Relaxed structures from a DFT study of interstitial W in GeSi3 (P-4m2)

They can include metastable forms and reference structures, such as a clean host or a free molecule. Learned potentials proposed many of the starting structures, and made any amorphous part.

A periodic cell (Ge12Si36W, charge +2, net moment 2 μB), relaxed in HSE06:
49
Lattice="-3.8855 -7.7711 -5.4926 3.8855 -7.7711 5.4926 -7.7711 3.8855 5.4926" pbc="T T T"
Si -1.944 -9.715 -2.729
Si -5.88 -5.823 -2.718
Si -1.934 -5.832 -2.671
Si -1.956 -11.667 -1.416
Si -5.824 -7.78 -1.398
Si -1.947 -7.798 -1.386
Si -5.81 -3.857 -1.416
Si -1.948 -3.861 -1.391
Ge -3.892 -11.642 0.003
Ge -0.023 -11.607 -0.007
Ge -7.763 -7.773 0.005
Ge -3.892 -7.771 0.006
Ge -0.004 -7.767 0.006
Ge -7.743 -3.928 -0.017
Ge -3.887 -3.883 0.006
Ge -0.007 -3.88 0.006
Ge -0.051 -0.05 0.006
Si -3.879 -9.707 1.407
Si 0.011 -9.702 1.417
Si -7.801 -5.841 1.412
Si -3.865 -5.831 1.386
Si -0.007 -5.823 1.392
Si 0.004 -1.958 1.431
Si -3.863 -1.944 1.386
Si -0.036 -13.61 1.461
Si -7.74 -1.923 1.463
Si -5.826 -9.738 2.738
Si -1.941 -9.71 2.735
Si -5.826 -5.764 2.689
Si -1.938 -5.816 2.744
Si 1.932 -5.823 2.734
Si 1.939 -9.715 2.757
Si -5.771 -1.955 2.765
Si -1.948 -1.943 2.756
Si -1.909 -7.772 4.05
Si -5.85 -11.75 4.051
Si 1.929 -7.759 4.059
Si -5.806 -7.686 4.051
Si -5.829 -3.895 4.119
Si -1.94 -3.884 4.087
Si -5.835 -0.012 4.114
W -5.821 -9.713 5.484
Ge 0.005 -7.775 5.49
Ge -3.825 -7.728 5.471
Ge -3.87 -3.886 5.497
Si -3.909 -5.82 6.903
Si 0.004 -5.821 6.858
Si -3.898 -1.948 6.902
Si -1.938 -5.905 8.191

A periodic cell (Ge12Si36W, charge +1, net moment 1 μB), relaxed in HSE06:
49
Lattice="-3.8855 -7.7711 -5.4926 3.8855 -7.7711 5.4926 -7.7711 3.8855 5.4926" pbc="T T T"
Si -1.959 -9.734 -2.755
W -3.88 -7.778 -2.754
Si -5.824 -5.799 -2.74
Si -1.996 -11.663 -1.42
Si -5.806 -3.886 -1.388
Si -1.986 -3.888 -1.423
Si -5.858 -7.782 -1.329
Si -1.906 -7.738 -1.344
Ge -7.756 -3.881 -0.004
Ge -3.883 -3.87 0.015
Ge -3.861 -7.768 0.101
Si 0.003 -13.506 1.359
Si -0.009 -9.75 1.413
Si -3.877 -9.747 1.41
Si -7.78 -5.794 1.408
Si -3.887 -5.79 1.413
Si -0.009 -5.82 1.407
Si -0.017 -2.058 1.351
Si -7.757 -1.947 1.378
Si -3.872 -1.928 1.396
Si -5.823 -9.719 2.741
Si -5.83 -5.816 2.744
Si -9.687 -1.924 2.725
Si -5.818 -1.948 2.732
Si -1.944 -9.718 2.76
Si -1.943 -5.818 2.754
Si -1.946 -1.98 2.76
Si -5.815 0.009 4.04
Si -5.809 -11.649 4.094
Si -5.801 -7.771 4.062
Si -1.947 -7.765 4.08
Si 1.918 -7.773 4.086
Si -5.809 -3.883 4.078
Si -1.924 -3.892 4.112
Ge -7.781 -7.729 5.401
Ge -7.775 -0.065 5.402
Ge -3.881 -7.771 5.492
Ge -0.011 -7.771 5.491
Ge -7.721 -3.902 5.521
Ge -3.882 -3.892 5.494
Ge 0.003 -3.905 5.518
Ge -3.934 0.014 5.528
Si -3.889 -5.832 6.889
Si 0.01 -5.849 6.899
Si -3.879 -1.957 6.891
Si -5.829 -5.829 8.236
Si -1.945 -5.809 8.23
Si -5.828 -1.946 8.232
Ge -3.885 -3.919 10.945

A periodic cell (Ge12Si36W), relaxed in HSE06:
49
Lattice="-3.8855 -7.7711 -5.4926 3.8855 -7.7711 5.4926 -7.7711 3.8855 5.4926" pbc="T T T"
Si -1.945 -9.725 -2.75
W -3.881 -7.773 -2.744
Si -5.817 -5.809 -2.734
Si -1.982 -11.649 -1.413
Si -1.895 -7.758 -1.356
Si -5.803 -3.888 -1.396
Si -1.991 -3.897 -1.418
Si -5.879 -7.785 -1.342
Ge -3.879 -11.676 0.022
Ge -7.745 -3.882 -0.003
Ge -3.89 -3.867 0.023
Ge -3.867 -7.763 0.072
Si -0.001 -13.558 1.322
Si -0.004 -2.006 1.328
Si -3.879 -9.733 1.398
Si -0.005 -9.743 1.415
Si -7.783 -5.805 1.399
Si -3.89 -5.799 1.41
Si -0.006 -5.816 1.41
Si -7.773 -1.949 1.386
Si -3.869 -1.926 1.408
Si -5.817 -9.723 2.741
Si -5.832 -5.813 2.741
Si -9.7 -1.939 2.742
Si -5.827 -1.942 2.737
Si -1.946 -9.718 2.757
Si 1.942 -9.718 2.751
Si -1.945 -5.818 2.755
Si 1.934 -5.822 2.752
Si -1.94 -1.966 2.773
Si -5.79 -11.657 4.082
Si -5.813 -7.771 4.064
Si -1.947 -7.767 4.08
Si 1.921 -7.769 4.078
Si -5.807 -3.881 4.082
Si -1.917 -3.887 4.103
Si -5.842 0.009 4.056
Ge -7.779 -7.742 5.437
Ge -7.802 -0.044 5.442
Ge -3.885 -7.774 5.491
Ge -0.005 -7.773 5.491
Ge -7.723 -3.894 5.527
Ge -3.873 -3.893 5.493
Ge -3.936 0.005 5.523
Si -3.888 -5.835 6.893
Si 0.024 -5.849 6.896
Si -3.886 -1.957 6.898
Si -1.933 -5.816 8.225
Ge -3.87 -3.92 10.906

A periodic cell (Ge12Si36W, charge -1, net moment 1 μB), relaxed in HSE06:
49
Lattice="-3.8855 -7.7711 -5.4926 3.8855 -7.7711 5.4926 -7.7711 3.8855 5.4926" pbc="T T T"
Si -1.956 -9.713 -2.75
W -3.889 -7.762 -2.75
Si -5.808 -5.823 -2.728
Si -1.954 -11.642 -1.419
Si -5.913 -7.76 -1.366
Si -1.891 -7.764 -1.37
Si -5.817 -3.89 -1.408
Si -1.988 -3.904 -1.431
Ge -3.86 -11.665 0.009
Ge -7.749 -3.901 -0.001
Ge -3.893 -3.863 0.009
Ge -0.04 -3.927 -0.048
Ge -3.876 -7.752 0.054
Si -0.014 -13.538 1.329
Si -0.004 -2.017 1.341
Si -3.879 -9.722 1.39
Si -0.001 -9.736 1.403
Si -7.786 -5.825 1.407
Si -3.89 -5.794 1.401
Si 0 -5.815 1.421
Si -7.775 -1.959 1.387
Si -3.874 -1.93 1.41
Si -5.812 -9.725 2.744
Si -1.938 -9.715 2.748
Si -5.822 -5.806 2.735
Si -9.708 -1.941 2.736
Si -5.826 -1.943 2.746
Si -1.946 -5.81 2.757
Si 1.931 -5.83 2.775
Si -1.942 -1.948 2.767
Si -5.808 -7.762 4.049
Si -5.801 -11.662 4.081
Si -1.94 -7.765 4.078
Si 1.915 -7.783 4.083
Si -5.812 -3.878 4.086
Si -1.911 -3.871 4.096
Si -5.839 -0.003 4.077
Ge -7.755 -7.748 5.435
Ge -3.884 -7.78 5.489
Ge -0.005 -7.769 5.506
Ge -7.733 -3.882 5.529
Ge -3.868 -3.894 5.494
Ge -3.924 -0.029 5.546
Si -3.881 -5.837 6.894
Si 0.029 -5.831 6.9
Si -3.898 -1.974 6.927
Si -5.829 -5.841 8.235
Si -1.929 -5.832 8.235
Ge -3.875 -3.921 10.916

A periodic cell (Ge12Si36W, charge +4, net moment 2 μB), relaxed in HSE06:
49
Lattice="-3.8855 -7.7711 -5.4926 3.8855 -7.7711 5.4926 -7.7711 3.8855 5.4926" pbc="T T T"
Si -1.948 -9.719 -2.737
Si -5.883 -5.827 -2.705
Si -1.932 -5.831 -2.688
Si -1.97 -11.669 -1.424
Si -5.817 -7.792 -1.394
Si -1.948 -7.802 -1.394
Si -5.797 -3.853 -1.412
Si -1.952 -3.861 -1.396
Ge -0.044 -11.587 -0.013
Ge -7.75 -7.777 -0.005
Ge -3.893 -7.766 -0.006
Ge -0.015 -7.759 -0.002
Ge -7.729 -3.95 -0.01
Ge -3.887 -3.89 0.006
Ge -0.017 -3.892 -0.002
Ge -0.067 -0.06 0.009
Si -3.87 -9.711 1.408
Si 0.01 -9.687 1.428
Si -7.799 -5.862 1.424
Si -3.847 -5.839 1.391
Si -0.019 -5.826 1.4
Si -0.003 -1.973 1.438
Si -3.864 -1.949 1.394
Si -0.041 -13.591 1.462
Si -7.724 -1.939 1.46
Si -5.82 -9.727 2.706
Si -1.943 -9.709 2.736
Si 1.916 -5.82 2.727
Si -5.81 -5.738 2.667
Si 1.937 -9.707 2.76
Si -1.939 -5.817 2.752
Si -5.756 -1.951 2.78
Si -1.949 -1.948 2.755
Si -5.844 -11.764 4.065
Si -1.904 -7.778 4.058
Si -5.807 -7.667 4.065
Si 1.913 -7.742 4.063
Si -5.833 -3.892 4.145
Si -1.94 -3.88 4.09
Si -5.837 -0.002 4.136
W -5.838 -9.717 5.436
Ge 0.001 -7.782 5.495
Ge -3.811 -7.726 5.488
Ge -3.86 -3.883 5.495
Ge -0.011 -3.874 5.481
Si -3.914 -5.806 6.918
Si 0.024 -5.816 6.853
Si -3.911 -1.943 6.915
Si -1.924 -5.918 8.164

A periodic cell (Ge12Si36W, charge -2, net moment 2 μB), relaxed in HSE06:
49
Lattice="-3.8855 -7.7711 -5.4926 3.8855 -7.7711 5.4926 -7.7711 3.8855 5.4926" pbc="T T T"
Si -1.931 -9.712 -2.727
Si -5.86 -5.839 -2.731
Si -1.934 -11.663 -1.407
Si -5.837 -7.774 -1.395
Si -1.941 -7.749 -1.428
Si -5.825 -3.878 -1.427
Si -1.938 -3.89 -1.436
Ge -3.885 -11.656 0.01
Ge -0.005 -11.625 0.001
Ge -7.769 -7.775 0.044
Ge -3.872 -7.774 0.006
Ge -0.003 -7.766 0.008
Ge -7.739 -3.915 0.01
Ge -3.868 -3.873 -0.021
Ge -0.001 -3.873 0.001
Ge -0.027 -0.02 0.027
Si -3.907 -9.713 1.417
Si 0.007 -9.716 1.402
Si -7.775 -5.829 1.424
Si -3.889 -5.812 1.388
Si 0.001 -5.817 1.394
Si -7.698 -1.938 1.42
Si -3.874 -1.944 1.395
Si 0.021 -1.94 1.415
Si -0.072 -13.589 1.45
Si -1.941 -9.719 2.732
Si 1.938 -9.713 2.749
Si -5.813 -5.793 2.748
Si -1.944 -5.823 2.741
Si -9.697 -1.937 2.73
Si -5.829 -9.735 2.767
Si 1.945 -5.831 2.75
Si -5.792 -1.939 2.777
Si -1.935 -1.944 2.75
Si -5.83 -11.709 4.025
Si -5.843 -7.724 3.982
Si -1.947 -7.779 4.06
Si 1.946 -7.772 4.08
Si -5.825 -3.882 4.102
Si -1.949 -3.889 4.088
Si -5.815 -0.003 4.109
W -5.836 -9.705 5.505
Ge -3.855 -7.761 5.487
Ge -0.005 -7.774 5.499
Ge -3.885 -3.898 5.514
Si -3.905 -5.847 6.895
Si -0.032 -5.833 6.891
Si -3.881 -1.956 6.917
Si -1.969 -5.861 8.248

A periodic cell (Ge12Si36W, charge -4), relaxed in HSE06:
49
Lattice="-3.8855 -7.7711 -5.4926 3.8855 -7.7711 5.4926 -7.7711 3.8855 5.4926" pbc="T T T"
Si -1.925 -9.708 -2.717
Si -5.863 -5.848 -2.726
Si -1.931 -3.911 -1.463
Si -1.943 -11.676 -1.41
Si -5.841 -7.774 -1.405
Si -1.946 -7.726 -1.442
Si -5.824 -3.884 -1.431
Ge -3.886 -11.661 0.034
Ge -0.013 -11.642 -0.019
Ge -3.877 -7.766 0.009
Ge -0.003 -7.777 0.007
Ge -7.74 -3.903 0.014
Ge -3.853 -3.874 -0.031
Ge 0 -3.857 0.002
Ge -7.745 -7.767 0.074
Si -3.93 -9.704 1.434
Si 0.008 -9.738 1.397
Si -7.761 -5.82 1.446
Si -3.895 -5.8 1.391
Si -0.009 -5.816 1.383
Si -7.639 -1.944 1.402
Si -3.882 -1.949 1.4
Si 0.034 -1.909 1.408
Si -0.098 -13.562 1.46
Si -1.943 -9.729 2.731
Si -1.95 -5.811 2.741
Si -9.678 -1.941 2.684
Si -1.924 -1.944 2.741
Si -5.861 -9.731 2.773
Si -5.793 -5.781 2.771
Si -5.781 -1.936 2.809
Si -5.892 -7.73 3.925
Si -5.854 -11.688 4.004
Si -1.955 -7.783 4.056
Si 1.939 -7.768 4.068
Si -5.811 -3.875 4.118
Si -1.939 -3.88 4.087
Si -5.792 -0.007 4.136
W -5.84 -9.694 5.514
Ge -3.863 -7.788 5.476
Ge -0.008 -7.784 5.508
Ge 3.844 -7.747 5.518
Ge -3.871 -3.927 5.527
Si -3.896 -5.878 6.896
Si -0.041 -5.849 6.903
Si -3.885 -1.969 6.916
Si -5.825 -5.835 8.238
Si -5.83 -1.949 8.226
Si -1.968 -5.863 8.277

A periodic cell (Ge12Si36W, charge -3, net moment 1 μB), relaxed in HSE06:
49
Lattice="-3.8855 -7.7711 -5.4926 3.8855 -7.7711 5.4926 -7.7711 3.8855 5.4926" pbc="T T T"
Ge -3.903 -7.782 -5.44
Si -1.917 -9.736 -2.707
Si -5.859 -5.858 -2.718
Si -1.951 -11.688 -1.391
Si -5.841 -7.793 -1.396
Si -1.931 -7.763 -1.421
Si -5.817 -3.898 -1.42
Si -1.928 -3.909 -1.437
Ge -0.024 -11.64 0.005
Ge -3.869 -7.79 0.012
Ge -7.733 -3.942 0.032
Ge -3.853 -3.895 -0.024
Ge 0.006 -3.884 0.015
Ge -7.76 -7.804 0.066
Si -3.918 -9.728 1.435
Si 0.005 -9.735 1.415
Si -3.877 -5.818 1.395
Si 0.005 -5.836 1.402
Si -7.677 -1.962 1.426
Si -3.868 -1.973 1.407
Si 0.039 -1.946 1.421
Si -0.064 -13.574 1.496
Si -7.757 -5.865 1.455
Si -1.942 -9.743 2.746
Si -9.674 -1.955 2.733
Si -5.848 -9.764 2.775
Si 1.947 -9.73 2.755
Si 1.946 -5.855 2.76
Si -5.779 -5.808 2.759
Si -1.94 -5.839 2.75
Si -5.783 -1.973 2.792
Si -1.919 -1.965 2.756
Si -5.959 -7.758 3.929
Si -5.804 -11.726 4.042
Si -1.961 -7.799 4.075
Si 1.954 -7.792 4.092
Si -5.805 -3.907 4.11
Si -1.947 -3.908 4.1
Si -5.808 -0.028 4.121
W -5.846 -9.709 5.517
Ge -3.887 -7.804 5.485
Ge -0.005 -7.799 5.514
Ge -7.757 -3.901 5.507
Ge -3.88 -3.939 5.527
Ge -0.012 -3.909 5.53
Si -3.903 -5.892 6.894
Si -0.038 -5.86 6.912
Si -3.887 -1.99 6.926
Si -1.975 -5.878 8.266

A periodic cell (Ge12Si36W, charge +3, net moment 1 μB), relaxed in HSE06:
49
Lattice="-3.8855 -7.7711 -5.4926 3.8855 -7.7711 5.4926 -7.7711 3.8855 5.4926" pbc="T T T"
Si -1.948 -9.718 -2.728
Si -5.865 -5.817 -2.733
Si -1.931 -5.833 -2.649
Si -1.964 -11.67 -1.415
Si -5.811 -7.781 -1.408
Si -1.945 -7.808 -1.381
Si -5.8 -3.853 -1.414
Si -1.954 -3.856 -1.381
Ge -3.898 -11.628 -0.002
Ge -0.027 -11.588 -0.017
Ge -7.75 -7.777 -0.014
Ge -3.893 -7.776 0
Ge -0.01 -7.772 0.009
Ge -7.736 -3.951 -0.026
Ge -3.89 -3.888 0.014
Ge -0.013 -3.881 0.005
Ge -0.054 -0.066 -0.008
Si -3.903 -9.703 1.432
Si 0.011 -9.704 1.436
Si -7.809 -5.856 1.414
Si -3.85 -5.844 1.389
Si -0.007 -5.825 1.393
Si -0.001 -1.96 1.44
Si -3.873 -1.947 1.394
Si -0.002 -13.606 1.465
Si -7.765 -1.922 1.47
Si -1.951 -9.707 2.735
Si -1.931 -5.816 2.746
Si 1.925 -5.82 2.73
Si -5.821 -5.748 2.657
Si -5.843 -9.728 2.764
Si 1.943 -9.715 2.761
Si -5.783 -1.955 2.761
Si -1.955 -1.947 2.754
Si -1.899 -7.773 4.049
Si -5.845 -11.792 4.082
Si 1.925 -7.753 4.054
Si -5.803 -7.641 4.086
Si -5.836 -3.899 4.131
Si -1.942 -3.881 4.089
Si -5.842 0 4.119
W -5.821 -9.719 5.444
Ge 0.009 -7.782 5.488
Ge -3.814 -7.72 5.46
Ge -3.869 -3.881 5.492
Si 0.028 -5.812 6.841
Si -3.915 -5.814 6.901
Si -3.899 -1.946 6.914
Si -1.922 -5.913 8.148

A periodic cell (Ge12Si36W, charge +3, net moment 3 μB), relaxed in DD-RSH-CAM:
49
Lattice="-3.8855 -7.7711 -5.4926 3.8855 -7.7711 5.4926 -7.7711 3.8855 5.4926" pbc="T T T"
Si -1.948 -9.715 -2.736
Si -5.898 -5.835 -2.688
Si -1.93 -5.828 -2.712
Si -1.964 -11.667 -1.43
Si -5.821 -7.796 -1.395
Si -1.951 -7.79 -1.409
Si -5.804 -3.854 -1.423
Si -1.952 -3.866 -1.412
Ge -3.891 -11.646 -0.003
Ge -0.042 -11.601 -0.004
Ge -7.757 -7.775 0.009
Ge -3.889 -7.764 0.003
Ge -0.014 -7.756 -0.003
Ge -7.73 -3.933 -0.002
Ge -3.887 -3.893 0.005
Ge -0.017 -3.889 0
Ge -0.067 -0.041 0.021
Si -3.861 -9.71 1.396
Si 0.015 -9.684 1.417
Si -7.798 -5.852 1.426
Si -3.857 -5.834 1.395
Si -0.017 -5.824 1.4
Si 0.001 -1.966 1.432
Si -3.859 -1.948 1.388
Si -0.076 -13.587 1.461
Si -7.69 -1.942 1.456
Si -5.815 -9.739 2.699
Si -1.936 -9.711 2.728
Si -5.817 -5.757 2.691
Si 1.922 -5.82 2.73
Si 1.937 -9.705 2.76
Si -1.941 -5.818 2.751
Si -5.742 -1.954 2.793
Si -1.945 -1.948 2.754
Si -5.845 -11.736 4.038
Si -1.908 -7.779 4.047
Si -5.808 -7.701 4.035
Si 1.913 -7.745 4.062
Si -5.828 -3.897 4.131
Si -1.936 -3.884 4.082
Si -5.834 -0.008 4.128
W -5.835 -9.713 5.477
Ge -0.005 -7.773 5.502
Ge -3.813 -7.737 5.498
Ge -3.858 -3.884 5.5
Si -3.911 -5.81 6.92
Si 0.005 -5.816 6.869
Si -3.909 -1.943 6.909
Si -1.94 -5.911 8.197

A periodic cell (Ge12Si36W, charge +2, net moment 2 μB), relaxed in DD-RSH-CAM:
49
Lattice="-3.8855 -7.7711 -5.4926 3.8855 -7.7711 5.4926 -7.7711 3.8855 5.4926" pbc="T T T"
Si -1.944 -9.715 -2.729
Si -5.879 -5.823 -2.719
Si -1.934 -5.831 -2.673
Si -1.955 -11.667 -1.421
Si -5.823 -7.78 -1.404
Si -1.946 -7.797 -1.393
Si -5.81 -3.857 -1.422
Si -1.95 -3.862 -1.396
Ge -3.891 -11.639 0.002
Ge -0.023 -11.607 -0.007
Ge -7.762 -7.772 0.004
Ge -3.891 -7.772 0.006
Ge -0.005 -7.767 0.006
Ge -7.74 -3.929 -0.017
Ge -3.888 -3.884 0.007
Ge -0.009 -3.879 0.006
Ge -0.051 -0.049 0.007
Si -3.882 -9.707 1.414
Si 0.011 -9.703 1.423
Si -7.802 -5.841 1.417
Si -3.864 -5.833 1.392
Si -0.008 -5.822 1.396
Si 0.004 -1.956 1.436
Si -3.863 -1.944 1.391
Si -0.035 -13.608 1.464
Si -7.74 -1.924 1.465
Si -5.827 -9.74 2.74
Si -1.942 -9.709 2.734
Si -5.826 -5.765 2.689
Si -1.938 -5.816 2.745
Si 1.931 -5.822 2.733
Si 1.938 -9.714 2.759
Si -5.772 -1.956 2.765
Si -1.948 -1.944 2.756
Si -5.848 -11.751 4.048
Si -1.908 -7.772 4.045
Si -5.806 -7.688 4.047
Si 1.931 -7.758 4.054
Si -5.83 -3.896 4.115
Si -1.94 -3.883 4.083
Si -5.836 -0.011 4.11
W -5.82 -9.714 5.483
Ge 0.006 -7.775 5.491
Ge -3.823 -7.73 5.471
Ge -3.87 -3.886 5.498
Si -3.911 -5.821 6.909
Si 0.003 -5.819 6.862
Si -3.898 -1.947 6.908
Si -1.94 -5.904 8.191

A periodic cell (Ge12Si36W, charge +1, net moment 1 μB), relaxed in DD-RSH-CAM:
49
Lattice="-3.8855 -7.7711 -5.4926 3.8855 -7.7711 5.4926 -7.7711 3.8855 5.4926" pbc="T T T"
Si -1.96 -9.732 -2.755
W -3.881 -7.777 -2.755
Si -5.822 -5.8 -2.739
Si -1.997 -11.661 -1.426
Si -5.804 -3.888 -1.392
Si -1.989 -3.89 -1.43
Si -5.86 -7.781 -1.33
Si -1.904 -7.74 -1.346
Ge -3.882 -11.677 0.027
Ge -7.755 -3.881 -0.005
Ge -3.882 -3.869 0.017
Ge -3.86 -7.768 0.101
Si 0.003 -13.505 1.359
Si -0.01 -9.752 1.42
Si -3.876 -9.747 1.415
Si -7.781 -5.793 1.414
Si -3.888 -5.79 1.42
Si -0.01 -5.818 1.413
Si -0.017 -2.06 1.353
Si -7.757 -1.948 1.384
Si -3.871 -1.927 1.402
Si -5.822 -9.72 2.74
Si 1.942 -9.715 2.744
Si -5.832 -5.816 2.745
Si -9.688 -1.928 2.724
Si -5.818 -1.948 2.733
Si -1.944 -9.719 2.761
Si -1.944 -5.817 2.755
Si -1.945 -1.978 2.762
Si -5.815 0.01 4.032
Si -5.809 -11.648 4.089
Si -5.8 -7.772 4.055
Si -1.949 -7.765 4.074
Si 1.918 -7.772 4.081
Si -5.808 -3.883 4.073
Si -1.923 -3.891 4.107
Ge -7.78 -7.728 5.397
Ge -7.776 -0.067 5.399
Ge -3.881 -7.771 5.492
Ge -0.012 -7.771 5.49
Ge -7.719 -3.901 5.523
Ge -3.88 -3.892 5.494
Ge -3.936 0.015 5.529
Si 0.012 -5.85 6.905
Si -3.889 -5.832 6.895
Si -3.879 -1.957 6.897
Si -1.944 -5.808 8.229
Si -5.828 -1.945 8.232
Ge -3.885 -3.92 10.944

A periodic cell (Ge12Si36W), relaxed in DD-RSH-CAM:
49
Lattice="-3.8855 -7.7711 -5.4926 3.8855 -7.7711 5.4926 -7.7711 3.8855 5.4926" pbc="T T T"
Si -1.947 -9.723 -2.75
W -3.882 -7.773 -2.743
Si -5.814 -5.81 -2.733
Si -1.985 -11.648 -1.419
Si -1.891 -7.759 -1.358
Si -5.801 -3.888 -1.402
Si -1.994 -3.898 -1.425
Si -5.883 -7.784 -1.343
Ge -3.879 -11.677 0.025
Ge -7.743 -3.883 -0.005
Ge -3.89 -3.866 0.025
Ge -3.867 -7.763 0.072
Si -0.001 -13.555 1.322
Si -0.006 -2.01 1.33
Si -3.879 -9.733 1.402
Si -0.006 -9.743 1.421
Si -7.784 -5.804 1.405
Si -3.89 -5.799 1.415
Si -0.007 -5.816 1.416
Si -7.773 -1.95 1.39
Si -3.868 -1.925 1.415
Si -5.817 -9.724 2.741
Si -5.832 -5.812 2.741
Si -9.701 -1.942 2.741
Si -5.827 -1.942 2.738
Si -1.947 -9.718 2.758
Si 1.942 -9.717 2.752
Si -1.946 -5.818 2.756
Si 1.933 -5.822 2.752
Si -1.939 -1.964 2.775
Si -5.844 0.01 4.049
Si -5.789 -11.656 4.076
Si -5.813 -7.771 4.058
Si -1.949 -7.766 4.075
Si 1.921 -7.769 4.073
Si -5.805 -3.88 4.076
Si -1.915 -3.887 4.098
Ge -7.779 -7.739 5.434
Ge -7.805 -0.047 5.439
Ge -3.887 -7.775 5.492
Ge -0.006 -7.774 5.491
Ge -7.718 -3.894 5.528
Ge -3.871 -3.893 5.493
Ge -3.941 0.005 5.525
Si 0.027 -5.851 6.902
Si -3.888 -5.835 6.897
Si -3.886 -1.958 6.903
Si -1.932 -5.815 8.224
Ge -3.868 -3.922 10.906

A periodic cell (Ge12Si36W, charge -1, net moment 1 μB), relaxed in DD-RSH-CAM:
49
Lattice="-3.8855 -7.7711 -5.4926 3.8855 -7.7711 5.4926 -7.7711 3.8855 5.4926" pbc="T T T"
Si -1.957 -9.715 -2.747
W -3.888 -7.76 -2.748
Si -5.808 -5.823 -2.728
Si -1.97 -11.645 -1.42
Si -5.92 -7.76 -1.365
Si -1.883 -7.767 -1.364
Si -5.805 -3.89 -1.413
Si -1.999 -3.905 -1.438
Ge -0.043 -3.928 -0.06
Ge -3.869 -11.67 0.018
Ge -7.738 -3.898 -0.002
Ge -3.892 -3.858 0.017
Ge -3.878 -7.75 0.051
Si -0.015 -13.531 1.325
Si -0.001 -2.022 1.338
Si -3.879 -9.719 1.389
Si -0.001 -9.743 1.414
Si -7.789 -5.82 1.409
Si -3.892 -5.794 1.404
Si 0 -5.808 1.422
Si -7.777 -1.961 1.395
Si -3.87 -1.923 1.42
Si -5.812 -9.728 2.741
Si -1.943 -9.715 2.748
Si -5.827 -5.812 2.734
Si -9.711 -1.946 2.737
Si -5.826 -1.946 2.747
Si -1.947 -5.808 2.754
Si 1.932 -5.828 2.773
Si -1.936 -1.947 2.766
Si -5.809 -7.767 4.047
Si -5.794 -11.657 4.085
Si -1.944 -7.763 4.071
Si 1.919 -7.779 4.083
Si -5.805 -3.884 4.08
Si -1.908 -3.869 4.09
Si -5.839 0.003 4.061
Ge -7.765 -7.743 5.428
Ge -3.886 -7.785 5.489
Ge -0.007 -7.772 5.5
Ge -7.721 -3.888 5.535
Ge -3.862 -3.897 5.496
Ge -3.934 -0.024 5.545
Si -3.88 -5.842 6.897
Si 0.032 -5.843 6.906
Si -3.896 -1.972 6.926
Si -5.825 -5.837 8.239
Si -1.928 -5.82 8.233
Ge -3.871 -3.919 10.92

A periodic cell (Ge12Si36W, charge +4, net moment 2 μB), relaxed in DD-RSH-CAM:
49
Lattice="-3.8855 -7.7711 -5.4926 3.8855 -7.7711 5.4926 -7.7711 3.8855 5.4926" pbc="T T T"
Si -1.947 -9.719 -2.739
Si -5.883 -5.827 -2.706
Si -1.931 -5.83 -2.693
Si -1.967 -11.67 -1.431
Si -5.817 -7.792 -1.399
Si -1.949 -7.799 -1.402
Si -5.799 -3.852 -1.417
Si -1.952 -3.862 -1.403
Ge -0.043 -11.59 -0.014
Ge -7.75 -7.778 -0.004
Ge -3.892 -7.767 -0.007
Ge -0.017 -7.761 -0.003
Ge -7.729 -3.948 -0.01
Ge -3.887 -3.892 0.004
Ge -0.016 -3.89 -0.003
Ge -0.067 -0.058 0.011
Si -3.873 -9.711 1.416
Si 0.009 -9.69 1.432
Si -7.798 -5.86 1.429
Si -3.847 -5.84 1.399
Si -0.02 -5.825 1.404
Si -0.004 -1.97 1.444
Si -3.866 -1.949 1.4
Si -0.042 -13.59 1.466
Si -7.721 -1.939 1.464
Si -5.82 -9.729 2.709
Si -1.943 -9.708 2.734
Si 1.916 -5.82 2.725
Si -5.811 -5.741 2.669
Si 1.936 -9.707 2.76
Si -1.938 -5.816 2.753
Si -5.755 -1.951 2.781
Si -1.95 -1.949 2.755
Si -5.845 -11.762 4.06
Si -1.906 -7.778 4.054
Si -5.805 -7.671 4.059
Si 1.915 -7.742 4.058
Si -5.833 -3.893 4.142
Si -1.941 -3.88 4.088
Si -5.836 0 4.131
W -5.837 -9.717 5.439
Ge 0.001 -7.782 5.493
Ge -3.811 -7.728 5.49
Ge -3.861 -3.884 5.497
Ge -0.008 -3.872 5.479
Si -3.914 -5.808 6.925
Si 0.024 -5.814 6.858
Si -3.909 -1.943 6.923
Si -1.924 -5.916 8.165

A periodic cell (Ge12Si36W, charge -2, net moment 2 μB), relaxed in DD-RSH-CAM:
49
Lattice="-3.8855 -7.7711 -5.4926 3.8855 -7.7711 5.4926 -7.7711 3.8855 5.4926" pbc="T T T"
Si -1.932 -9.713 -2.717
Si -5.865 -5.837 -2.731
Si -1.932 -11.672 -1.411
Si -5.837 -7.778 -1.406
Si -1.946 -7.746 -1.431
Si -5.823 -3.877 -1.43
Si -1.941 -3.895 -1.436
Ge -3.881 -11.648 0.014
Ge -0.006 -11.624 0.002
Ge -7.766 -7.77 0.042
Ge -3.879 -7.78 0.004
Ge -0.006 -7.772 0.006
Ge -7.741 -3.915 0.009
Ge -3.87 -3.875 -0.015
Ge -0.005 -3.871 0.004
Ge -0.024 -0.018 0.026
Si -3.9 -9.71 1.428
Si 0.017 -9.717 1.41
Si -7.782 -5.828 1.43
Si -3.892 -5.819 1.39
Si -0.009 -5.821 1.394
Si -7.695 -1.938 1.421
Si -3.876 -1.943 1.399
Si 0.029 -1.937 1.42
Si -0.074 -13.586 1.451
Si -1.933 -9.72 2.733
Si -5.816 -5.793 2.745
Si -1.951 -5.82 2.74
Si -9.696 -1.937 2.729
Si -1.931 -1.949 2.745
Si -5.83 -9.734 2.761
Si 1.941 -9.712 2.762
Si -5.791 -1.939 2.784
Si -5.831 -11.709 4.02
Si -5.845 -7.724 3.98
Si -1.944 -7.777 4.053
Si 1.948 -7.762 4.076
Si -5.824 -3.886 4.105
Si -1.943 -3.888 4.087
Si -5.818 0.001 4.109
W -5.835 -9.706 5.504
Ge -3.855 -7.761 5.482
Ge -0.003 -7.775 5.497
Ge -3.879 -3.9 5.516
Si -3.913 -5.85 6.898
Si -0.031 -5.831 6.889
Si -3.881 -1.953 6.917
Si -1.971 -5.861 8.241
Si -5.831 -1.945 8.231
